Fr2PtH4 (I4/mmm)

The starting structure is a guess, made by putting other elements into another crystal's structure, with its cell estimated from like compounds, by learned potentials and a fit to DFT's volumes.

The geometry is from HSE06 (VASP, 520 eV cutoff) under symmetry constraints. Values from r2SCAN (VASP), the machine-learned potential PET-MAD-S 1.6 and r2SCAN+rVV10 (VASP) follow a separate relaxation.

Computing times, on virtual CPUs of a shared Intel Xeon server
Method | k-points | One run
HSE06 (VASP) | 3×3×3 | 6.9 min on 2 CPUs
r2SCAN (VASP) | 5×5×5 | 5.1 min on 1 CPU
r2SCAN+rVV10 (VASP) | 5×5×5 | 4.3 min on 12 CPUs
M06-SX (VASP) | 3×3×3 | 4 min on 16 CPUs
PET-MAD-S 1.6 | n/a | under 1 s on 1 CPU
One run is the wall time to compute the 7-atom cell from scratch, at fixed geometry with those k-points, plus any analysis of its bands, orbitals and charges, which differs between methods. Semilocal runs correct the energies, forces and stresses of HSE06 (VASP) and M06-SX (VASP) for a coarse k-mesh, and a single run's time leaves them out.

Spin-orbit coupling is left out of the properties listed below, though the crystal holds Pt. The HSE06 k-mesh is coarse, which can put its gap about 0.05 eV off.

The crystal is tetragonal, I4/mmm (No. 139), with a = 6.403 Å, c = 8.840 Å. Its sites are H 8h (0.182, 0.182, 0); Pt 2a (0, 0, 0); Fr 4d (0, 1/2, 1/4). Fr has 8 H at 3.22 Å.

Property | HSE06 | r2SCAN | PET-MAD-S 1.6 | r2SCAN+rVV10
Band gap (eV) | 3.20 | 2.50 | n/a | 2.41
Formation energy (eV/atom) | −0.424 | −0.442 | n/a | −0.436
Volume per atom (Å³) | 25.89 | 25.52 | 27.49 | 24.56
Bulk modulus (GPa) | 12 | 13 | n/a | n/a
Harmonic-mean electron mass (m_e) | 0.526 | 0.506 | n/a | 0.473
Harmonic-mean hole mass (m_e) | 5.23 | n/a | n/a | n/a
Shear modulus (GPa) | 5 | 5 | n/a | n/a
Debye temperature from elasticity (K) | 101 | 101 | n/a | n/a
Highest TO phonon at Γ (cm⁻¹) | n/a | n/a | 2076 | n/a

In HSE06 the gap is indirect.

At 0 K, PBEsol in the program VASP finds no imaginary vibration at the zone centre, though PET-MAD-S 1.6 finds almost no stiffness against one strain.